Relaxed crystal structures

GdY2Sc3O6(O2)3 (Cm), relaxed in r2SCAN:
{"group": "Cm", "cell": {"a": 6.691, "b": 10.735, "c": 5.964, "beta": 96.11}, "sites": [["Gd", "2a", -0.0008, 0, -0.0017], ["Y", "4b", -0.0002, 0.3335, 0], ["Sc", "2a", 0.3623, 0, 0.4551], ["Sc", "4b", 0.3603, 0.3325, 0.4546], ["O", "2a", 0.0387, 0, 0.3891], ["O", "4b", 0.0377, 0.3334, 0.3873], ["O", "2a", 0.3312, 0, 0.098], ["O", "4b", 0.3268, 0.3311, 0.0983], ["O", "2a", 0.5866, 0, 0.7642], ["O", "4b", 0.5852, 0.331, 0.7615], ["O", "2a", 0.7747, 0, 0.6572], ["O", "4b", 0.777, 0.3328, 0.6628]]}

EuY2Sc2HfO8(O2)2 (Cm), relaxed in r2SCAN:
{"group": "Cm", "cell": {"a": 6.443, "b": 11.113, "c": 6.103, "beta": 100.58}, "sites": [["Eu", "2a", -0.0368, 0, -0.0241], ["Y", "4b", -0.0229, 0.3377, -0.0016], ["Hf", "2a", 0.3896, 0, 0.468], ["Sc", "4b", 0.374, 0.3346, 0.4538], ["O", "2a", 0.064, 0, 0.3857], ["O", "4b", 0.0332, 0.3391, 0.3922], ["O", "2a", 0.3248, 0, 0.1133], ["O", "4b", 0.3261, 0.3313, 0.1088], ["O", "2a", 0.5643, 0, 0.8029], ["O", "4b", 0.5994, 0.3275, 0.7753], ["O", "2a", 0.8097, 0, 0.5983], ["O", "4b", 0.7724, 0.3268, 0.6447]]}

SrY2Sc2HfO6(O2)3 (Cm), relaxed in r2SCAN:
{"group": "Cm", "cell": {"a": 6.616, "b": 11.243, "c": 6.024, "beta": 98.32}, "sites": [["Sr", "2a", -0.0384, 0, -0.0419], ["Y", "4b", -0.012, 0.3414, 0], ["Hf", "2a", 0.3903, 0, 0.4793], ["Sc", "4b", 0.3566, 0.3149, 0.4493], ["O", "2a", 0.0573, 0, 0.384], ["O", "4b", 0.0392, 0.3431, 0.4036], ["O", "2a", 0.3318, 0, 0.1296], ["O", "4b", 0.319, 0.3165, 0.1108], ["O", "2a", 0.5755, 0, 0.7871], ["O", "4b", 0.5789, 0.3215, 0.7565], ["O", "2a", 0.8787, 0, 0.5081], ["O", "4b", 0.7664, 0.3329, 0.6524]]}

GdYSc3GaO6(O2)3 (P1), relaxed in r2SCAN:
{"group": "P1", "cell": {"a": 6.244, "b": 6.251, "c": 6.053, "alpha": 94.6, "beta": 94.45, "gamma": 119.14}, "sites": [["Gd", "1a", -0.0195, -0.0206, -0.0055], ["Ga", "1a", 0.6437, 0.3111, 0.0372], ["Y", "1a", 0.3116, 0.6485, -0.0056], ["Sc", "1a", 0.3789, 0.3766, 0.4648], ["Sc", "1a", 0.0254, 0.6925, 0.4539], ["Sc", "1a", 0.7039, 0.0454, 0.465], ["O", "1a", 0.0491, 0.0337, 0.3812], ["O", "1a", 0.6938, 0.3614, 0.4012], ["O", "1a", 0.3634, 0.7152, 0.3783], ["O", "1a", 0.3601, 0.3338, 0.097], ["O", "1a", 0.9477, 0.6116, 0.0901], ["O", "1a", 0.6571, 0.0233, 0.098], ["O", "1a", 0.5926, 0.6083, 0.774], ["O", "1a", 0.2494, 0.9131, 0.7756], ["O", "1a", 0.9395, 0.2606, 0.7724], ["O", "1a", 0.7674, 0.777, 0.6363], ["O", "1a", 0.4662, 0.1324, 0.7207], ["O", "1a", 0.112, 0.4403, 0.6412]]}

GdYFeSc3O6(O2)3 (P1), relaxed in r2SCAN:
{"group": "P1", "cell": {"a": 6.158, "b": 6.164, "c": 5.93, "alpha": 93.18, "beta": 93.09, "gamma": 115.17}, "sites": [["Gd", "1a", 0.003, 0.007, -0.0008], ["Fe", "1a", 0.6729, 0.3408, 0.0238], ["Y", "1a", 0.339, 0.6709, 0.0014], ["Sc", "1a", 0.3714, 0.3664, 0.4628], ["Sc", "1a", 0.0261, 0.693, 0.4571], ["Sc", "1a", 0.6951, 0.0386, 0.4618], ["O", "1a", 0.0432, 0.0445, 0.3891], ["O", "1a", 0.7063, 0.3743, 0.3865], ["O", "1a", 0.3747, 0.71, 0.3864], ["O", "1a", 0.358, 0.3312, 0.0959], ["O", "1a", 0.9746, 0.6387, 0.0959], ["O", "1a", 0.6555, 0.023, 0.0961], ["O", "1a", 0.5948, 0.5812, 0.773], ["O", "1a", 0.2525, 0.9148, 0.7609], ["O", "1a", 0.9069, 0.264, 0.771], ["O", "1a", 0.777, 0.7765, 0.6639], ["O", "1a", 0.4548, 0.1231, 0.6936], ["O", "1a", 0.1089, 0.4478, 0.671]]}

GdYBiSc3O6(O2)3 (P1), relaxed in r2SCAN:
{"group": "P1", "cell": {"a": 6.372, "b": 6.374, "c": 6.017, "alpha": 93.11, "beta": 93.09, "gamma": 115.97}, "sites": [["Gd", "1a", 0.0046, 0.0052, -0.0008], ["Bi", "1a", 0.6735, 0.3409, 0.0056], ["Y", "1a", 0.3387, 0.6722, 0.0007], ["Sc", "1a", 0.3602, 0.366, 0.4566], ["Sc", "1a", 0.037, 0.7027, 0.4575], ["Sc", "1a", 0.6958, 0.0265, 0.4561], ["O", "1a", 0.0405, 0.0427, 0.3871], ["O", "1a", 0.7111, 0.3787, 0.39], ["O", "1a", 0.3746, 0.7069, 0.3856], ["O", "1a", 0.327, 0.3369, 0.1028], ["O", "1a", 1.0097, 0.6726, 0.1032], ["O", "1a", 0.6629, -0.0073, 0.1029], ["O", "1a", 0.5819, 0.5979, 0.755], ["O", "1a", 0.2563, 0.919, 0.7573], ["O", "1a", 0.927, 0.2504, 0.7528], ["O", "1a", 0.7781, 0.7825, 0.6586], ["O", "1a", 0.4401, 0.1064, 0.6482], ["O", "1a", 0.1164, 0.4482, 0.6639]]}

GdY2Sc2ZrO8(O2)2 (Cm), relaxed in r2SCAN:
{"group": "Cm", "cell": {"a": 6.47, "b": 11.079, "c": 6.104, "beta": 100.31}, "sites": [["Gd", "2a", -0.0319, 0, -0.0208], ["Y", "4b", -0.0204, 0.337, -0.0019], ["Zr", "2a", 0.3897, 0, 0.4686], ["Sc", "4b", 0.3732, 0.3357, 0.4541], ["O", "2a", 0.0641, 0, 0.3872], ["O", "4b", 0.0336, 0.337, 0.3892], ["O", "2a", 0.3232, 0, 0.1097], ["O", "4b", 0.3278, 0.3334, 0.1063], ["O", "2a", 0.5642, 0, 0.8039], ["O", "4b", 0.599, 0.3284, 0.7744], ["O", "2a", 0.8052, 0, 0.6013], ["O", "4b", 0.7742, 0.3253, 0.6477]]}

GdY2Sc3O6(O2)3 (Cm), relaxed in PBE0:
{"group": "Cm", "cell": {"a": 6.693, "b": 10.681, "c": 5.964, "beta": 95.96}, "sites": [["Gd", "2a", 0.0004, 0, -0.0013], ["Y", "4b", 0.0008, 0.3335, 0.0006], ["Sc", "2a", 0.3625, 0, 0.4551], ["Sc", "4b", 0.3603, 0.3324, 0.4546], ["O", "2a", 0.0387, 0, 0.3882], ["O", "4b", 0.0375, 0.3334, 0.3859], ["O", "2a", 0.3318, 0, 0.0986], ["O", "4b", 0.3267, 0.3309, 0.0988], ["O", "2a", 0.587, 0, 0.7622], ["O", "4b", 0.5858, 0.3307, 0.7594], ["O", "2a", 0.7727, 0, 0.6603], ["O", "4b", 0.7752, 0.3327, 0.6661]]}

GdY2Sc2ZrO8(O2)2 (Cm), relaxed in PBE0:
{"group": "Cm", "cell": {"a": 6.606, "b": 10.884, "c": 6.053, "beta": 99.24}, "sites": [["Gd", "2a", -0.0199, 0, -0.0152], ["Y", "4b", -0.0113, 0.3367, -0.0012], ["Zr", "2a", 0.3821, 0, 0.4666], ["Sc", "4b", 0.3669, 0.3352, 0.4551], ["O", "2a", 0.0658, 0, 0.3882], ["O", "4b", 0.0337, 0.3377, 0.388], ["O", "2a", 0.324, 0, 0.1068], ["O", "4b", 0.3265, 0.3332, 0.1056], ["O", "2a", 0.5597, 0, 0.7941], ["O", "4b", 0.5951, 0.3269, 0.7654], ["O", "2a", 0.8054, 0, 0.6129], ["O", "4b", 0.7742, 0.3242, 0.6573]]}

GdY2Sc2ZrO8(O2)2 (Cm), relaxed in r2SCAN:
{"group": "Cm", "cell": {"a": 6.492, "b": 11.076, "c": 12.335, "beta": 101.05}, "sites": [["Gd", "2a", 0, 0, 0.0001], ["Gd", "2a", 0.1019, 0, 0.5171], ["Y", "4b", 0.011, 0.3314, 0.9916], ["Y", "4b", 0.068, 0.3376, 0.4883], ["Sc", "4b", 0.0755, 0.1502, 0.7681], ["Sc", "4b", 0.167, 0.1644, 0.2638], ["Zr", "2a", 0.5622, 0, 0.7504], ["Zr", "2a", 0.6728, 0, 0.2635], ["O", "2a", 0.2122, 0, 0.7128], ["O", "2a", 0.2476, 0, 0.1696], ["O", "2a", 0.4247, 0, 0.1096], ["O", "2a", 0.471, 0, 0.5801], ["O", "2a", 0.6525, 0, 0.9602], ["O", "2a", 0.7354, 0, 0.4318], ["O", "2a", 0.898, 0, 0.8103], ["O", "2a", 0.9919, 0, 0.2841], ["O", "4b", 0.0023, 0.3383, 0.2953], ["O", "4b", 0.1666, 0.1609, 0.943], ["O", "4b", 0.2134, 0.1649, 0.4339], ["O", "4b", 0.2443, 0.3295, 0.1653], ["O", "4b", 0.2761, 0.3251, 0.6611], ["O", "4b", 0.4237, 0.3279, 0.1081], ["O", "4b", 0.4402, 0.327, 0.5912], ["O", "4b", 0.4907, 0.1667, 0.8031]]}

GdY2Sc2ZrO8(O2)2 (Cm), relaxed in r2SCAN:
{"group": "Cm", "cell": {"a": 6.552, "b": 10.943, "c": 12.595, "beta": 102.43}, "sites": [["Gd", "2a", -0.0168, 0, 0.0004], ["Gd", "2a", 0.1159, 0, 0.5376], ["Y", "4b", -0.0033, 0.33, 0.9967], ["Y", "4b", 0.0811, 0.3406, 0.482], ["Sc", "4b", 0.0755, 0.1507, 0.776], ["Sc", "4b", 0.1714, 0.1626, 0.2646], ["Zr", "2a", 0.5373, 0, 0.7652], ["Zr", "2a", 0.6804, 0, 0.2621], ["O", "2a", 0.2119, 0, 0.7264], ["O", "2a", 0.2456, 0, 0.1648], ["O", "2a", 0.4254, 0, 0.1114], ["O", "2a", 0.4977, 0, 0.5966], ["O", "2a", 0.6316, 0, 0.9533], ["O", "2a", 0.7533, 0, 0.4278], ["O", "2a", 0.8741, 0, 0.8089], ["O", "2a", 0.9941, 0, 0.2759], ["O", "4b", 0.0074, 0.3386, 0.294], ["O", "4b", 0.1553, 0.1598, 0.9501], ["O", "4b", 0.2294, 0.1634, 0.4316], ["O", "4b", 0.2399, 0.3288, 0.1644], ["O", "4b", 0.3896, 0.3637, 0.6156], ["O", "4b", 0.4157, 0.3287, 0.109], ["O", "4b", 0.5814, 0.2922, 0.619], ["O", "4b", 0.4508, 0.1755, 0.8078]]}

GdY2Sc2ZrO8(O2)2 (P1), relaxed in r2SCAN:
{"group": "P1", "cell": {"a": 12.804, "b": 6.399, "c": 6.098, "alpha": 94.8, "beta": 94.94, "gamma": 117.89}, "sites": [["Gd", "1a", 0.9982, 0.9974, 1.0223], ["Gd", "1a", 0.4787, 0.9555, 0.9625], ["Y", "1a", 0.3214, 0.3189, 1.0109], ["Y", "1a", 0.8305, 0.3244, 0.9952], ["Y", "1a", 0.1604, 0.6485, 1.0161], ["Y", "1a", 0.6619, 0.6543, 0.989], ["Zr", "1a", 0.233, 0.4708, 0.5102], ["Zr", "1a", 0.6885, 0.3692, 0.4356], ["Sc", "1a", 0.0147, 0.7099, 0.4639], ["Sc", "1a", 0.5212, 0.7144, 0.4379], ["Sc", "1a", 0.3493, 0.0422, 0.4546], ["Sc", "1a", 0.8532, 0.0282, 0.4569], ["O", "1a", -0.002, 0.0001, 0.3949], ["O", "1a", 0.5446, 0.0567, 0.3475], ["O", "1a", 0.3616, 0.3814, 0.3952], ["O", "1a", 0.8492, 0.3716, 0.3883], ["O", "1a", 0.1835, 0.7254, 0.4044], ["O", "1a", 0.6898, 0.6948, 0.3809], ["O", "1a", 0.1651, 0.3355, 0.1596], ["O", "1a", 0.6684, 0.3333, 0.0794], ["O", "1a", 0.4989, 0.6492, 0.0916], ["O", "1a", 0.9969, 0.6585, 0.1056], ["O", "1a", 0.3297, 0.9955, 0.1097], ["O", "1a", 0.828, 0.9979, 0.098], ["O", "1a", 0.2878, 0.5796, 0.8492], ["O", "1a", 0.3907, 0.7862, 0.5525], ["O", "1a", 0.7933, 0.5824, 0.7701], ["O", "1a", 0.8874, 0.7733, 0.6714], ["O", "1a", 0.1357, 0.9531, 0.7769], ["O", "1a", 0.6277, 0.9157, 0.757], ["O", "1a", 0.4628, 0.2537, 0.7623], ["O", "1a", 0.9696, 0.2677, 0.7738], ["O", "1a", 0.2259, 0.1271, 0.6542], ["O", "1a", 0.7234, 0.1031, 0.656], ["O", "1a", 0.0572, 0.4565, 0.6594], ["O", "1a", 0.5566, 0.4313, 0.6492]]}

GdY2Sc3O6(O2)3 (Cm), relaxed in r2SCAN:
{"group": "Cm", "cell": {"a": 6.341, "b": 10.969, "c": 6.806, "beta": 107.85}, "sites": [["Gd", "2a", 0.9733, 0, 0.9145], ["Y", "4b", 0.0034, 0.3331, 0.0021], ["Sc", "2a", 0.462, 0, 0.422], ["Sc", "4b", 0.4818, 0.3332, 0.4223], ["O", "2a", 0.1302, 0, 0.3853], ["O", "4b", 0.1225, 0.3319, 0.3667], ["O", "2a", 0.3605, 0, 0.097], ["O", "4b", 0.3726, 0.3382, 0.0972], ["O", "4b", 0.5869, 0.0674, 0.73], ["O", "4b", 0.173, 0.1306, 0.7364], ["O", "4b", 0.9665, 0.196, 0.7268]]}

GdY2Sc3O6(O2)3 (Cm), relaxed in r2SCAN:
{"group": "Cm", "cell": {"a": 6.722, "b": 10.619, "c": 5.988, "beta": 95.2}, "sites": [["Sc", "2a", 0, 0, 0.005], ["Y", "4b", 0.007, 0.3297, -0.0023], ["Gd", "2a", 0.3567, 0, 0.4618], ["Sc", "4b", 0.3625, 0.3363, 0.4508], ["O", "2a", 0.0215, 0, 0.3711], ["O", "4b", 0.046, 0.3235, 0.3792], ["O", "2a", 0.3128, 0, 0.0757], ["O", "4b", 0.336, 0.3417, 0.0899], ["O", "2a", 0.5935, 0, 0.7801], ["O", "4b", 0.5815, 0.3394, 0.7635], ["O", "2a", 0.7844, 0, 0.6802], ["O", "4b", 0.7778, 0.3229, 0.678]]}

GdY2Sc3O6(O2)3 (P1), relaxed in r2SCAN:
{"group": "P1", "cell": {"a": 6.282, "b": 6.295, "c": 5.987, "alpha": 92.91, "beta": 92.79, "gamma": 115.42}, "sites": [["Sc", "1a", 0, 0, 0.005], ["Gd", "1a", 0.6747, 0.3354, 0.9942], ["Y", "1a", 0.3351, 0.6747, 0.9968], ["Y", "1a", 0.3551, 0.3574, 0.4581], ["Sc", "1a", 0.0265, 0.6998, 0.451], ["Sc", "1a", 0.698, 0.0247, 0.4499], ["O", "1a", 0.0238, 0.0238, 0.3716], ["O", "1a", 0.7187, 0.3701, 0.381], ["O", "1a", 0.3688, 0.7177, 0.3786], ["O", "1a", 0.3085, 0.3135, 0.0779], ["O", "1a", 0.9956, 0.68, 0.0898], ["O", "1a", 0.6769, 0.9901, 0.0897], ["O", "1a", 0.5874, 0.5926, 0.7718], ["O", "1a", 0.2424, 0.9201, 0.7636], ["O", "1a", 0.9219, 0.2372, 0.7599], ["O", "1a", 0.7827, 0.7845, 0.6784], ["O", "1a", 0.4469, 0.1005, 0.6676], ["O", "1a", 0.1015, 0.45, 0.6745]]}
